Relaxed structures from a DFT study of these cases:
- (ethylcyclopentadienyl)(pyrrolyl)ruthenium adsorbed on a full inhibitor layer of acetic acid (bound by AcOH + NH2* → C2H3O2* + NH3; 4.3 per nm²) on amorphous Si3N4 with 4.3 NH2 and 4.3 NH per nm²
- the reaction N-H* + Ru(EtCp)(NC4H4) → N-Ru(EtCp)* + pyrrole (Ru(EtCp)(NC4H4) = (ethylcyclopentadienyl)(pyrrolyl)ruthenium) at a full inhibitor layer of acetic acid (bound by AcOH + NH2* → C2H3O2* + NH3; 4.3 per nm²) on amorphous Si3N4 with 4.3 NH2 and 4.3 NH per nm²
- the reaction [C2H3O2]* + Ru(EtCp)(NC4H4) → EtCp* + [C2H3O2]Ru(NC4H4) (Ru(EtCp)(NC4H4) = (ethylcyclopentadienyl)(pyrrolyl)ruthenium) at a full inhibitor layer of acetic acid (bound by AcOH + NH2* → C2H3O2* + NH3; 4.3 per nm²) on amorphous Si3N4 with 4.3 NH2 and 4.3 NH per nm²
- (ethylcyclopentadienyl)(pyrrolyl)ruthenium adsorbed on a full inhibitor layer of acetic acid (bound by AcOH + NH2* → C2H3O2* + NH3; 4.3 per nm²), less one molecule per cell, on amorphous Si3N4 with 4.3 NH2 and 4.3 NH per nm²
- the reaction N-H* + Ru(EtCp)(NC4H4) → N-Ru(EtCp)* + pyrrole (Ru(EtCp)(NC4H4) = (ethylcyclopentadienyl)(pyrrolyl)ruthenium) at a full inhibitor layer of acetic acid (bound by AcOH + NH2* → C2H3O2* + NH3; 4.3 per nm²), less one molecule per cell, on amorphous Si3N4 with 4.3 NH2 and 4.3 NH per nm²
- the reaction [C2H3O2]* + Ru(EtCp)(NC4H4) → EtCp* + [C2H3O2]Ru(NC4H4) (Ru(EtCp)(NC4H4) = (ethylcyclopentadienyl)(pyrrolyl)ruthenium) at a full inhibitor layer of acetic acid (bound by AcOH + NH2* → C2H3O2* + NH3; 4.3 per nm²), less one molecule per cell, on amorphous Si3N4 with 4.3 NH2 and 4.3 NH per nm²

They can include metastable forms and reference structures, such as a clean host or a free molecule. Learned potentials proposed many of the starting structures, and made any amorphous part.

A slab (C15H40N42O8RuSi31), relaxed in r2SCAN+rVV10 with the first 39 atoms held:
137
Lattice="10.7284 0 0 0.5929 10.8538 0 0 0 27.5" pbc="T T F"
H 2.188 4.547 6
H 5.754 2.33 6.18
H 10.494 4.261 6.169
H 3.997 7.335 6.398
H 6.981 8.052 6.417
H 3.483 2.948 6.589
H 6.258 10.457 6.727
H 5.228 4.859 6.786
Si 1.007 4.577 6.898
H 1.956 8.568 7.009
H 10.335 1.802 7.178
N 3.734 6.919 7.282
Si 5.192 1.868 7.478
N 3.711 2.662 7.536
N 8.811 6.255 7.483
H 2.967 10.382 7.474
N 5.474 0.144 7.553
H 8.732 0.884 7.605
H 11.187 8.916 7.608
N 0.959 6.191 7.706
Si 7.428 7.49 7.714
N 8.138 0.096 7.828
Si 4.791 5.75 7.882
Si 2.231 7.385 7.867
N 10.335 8.554 8.019
N 1.193 3.546 8.275
Si 10.277 6.88 8.401
N 3.258 10.443 8.433
Si 10.619 2.415 8.501
N 6.178 6.616 8.522
Si 6.697 0.455 8.707
N 6.376 2.136 8.839
Si 2.889 3.427 8.774
Si 9.291 9.658 8.783
Si 8.696 4.95 8.914
N 7.897 8.588 8.904
N 9.094 3.269 8.985
N 3.942 4.813 9.137
N 2.371 7.853 9.543
Si 2.26 0.792 9.612
N 0.539 1.139 9.561
Si 3.487 9.258 9.635
Si 7.491 3.039 9.84
N 9.803 5.957 9.794
N 7.27 4.752 9.879
N 3.075 2.262 9.993
N 4.981 8.629 10.004
Si 6.634 8.94 10.018
Si 6.408 6.202 10.212
N 7.097 10.537 10.329
N 9.63 10.522 10.315
Si 3.934 5.084 10.827
N 3.406 10.556 10.808
Si 10.513 0.246 10.876
Si 1.989 7.074 11.105
N 6.985 7.615 11.112
N 5.005 6.282 11.241
N 2.302 5.334 11.275
N 7.795 2.522 11.471
Si 10.044 5.749 11.453
Si 3.688 2.443 11.598
N 4.671 3.786 11.605
Si 4.758 7.948 11.644
N 0.964 9.679 11.609
Si 8.412 10.362 11.566
N 0.408 7.036 11.767
N 10.509 4.111 11.88
N 3.063 8.011 12.131
N 4.739 1.244 12.183
N 10.502 1.358 12.255
Si 9.423 2.743 12.253
Si 1.455 4.238 12.329
N 8.99 8.819 12.304
Si 4.368 10.701 12.259
Si 10.65 8.562 12.417
Si 6.472 1.626 12.51
H 4.997 4.073 12.522
N 8.702 5.991 12.492
Si 7.962 7.501 12.478
N 2.237 2.712 12.559
N 5.21 9.275 12.687
Si 2.147 9.356 12.829
N 7.356 0.309 12.938
Si 1.292 1.389 13.133
H 6.11 9.468 13.113
N 2.918 10.849 13.299
H 8.777 5.57 13.413
O 6.228 2.761 13.774
O 1.326 4.932 13.885
O 7.049 7.597 13.883
N 0.879 8.786 13.873
N 8.982 2.794 13.988
H 8.52 1.867 14.075
H 8.223 3.456 14.141
O 3.511 5.389 14.091
C 2.383 5.41 14.538
H 0.992 8.045 14.549
O 0.894 1.745 14.755
C 5.621 2.4 14.93
C 7.012 6.864 14.994
O 5.307 1.263 15.192
O 7.807 5.98 15.25
H 4.951 6.875 15.365
H 4.43 4.02 15.509
H 6.138 4.342 15.683
C 1.899 1.657 15.758
C 5.376 3.578 15.817
Ru 10.062 2.712 15.857
C 2.056 5.972 15.89
C 5.855 7.242 15.862
H 5.777 8.327 15.931
H 3.474 10.686 15.878
O 2.563 2.616 16.011
H 2.514 6.957 15.992
H 0.983 6.025 16.062
H 1.736 10.55 16.205
C 2.029 0.306 16.371
H 2.511 5.32 16.638
H 7.363 0.887 16.703
H 7.554 3.674 16.807
H 5.947 6.783 16.844
H 5.285 3.256 16.852
H 9.657 5.297 16.959
C 8.533 3.387 17.145
C 9.66 4.252 17.226
H 9.307 10.813 17.328
H 2.265 0.413 17.429
C 8.091 0.838 17.517
C 8.949 2.058 17.499
C 10.781 3.477 17.702
H 1.061 3.833 17.842
C 10.338 2.141 17.889
H 0.212 1.308 18.217
H 7.326 10.646 18.845
C 7.358 0.686 18.853
H 6.713 1.547 19.04
H 8.061 0.606 19.684
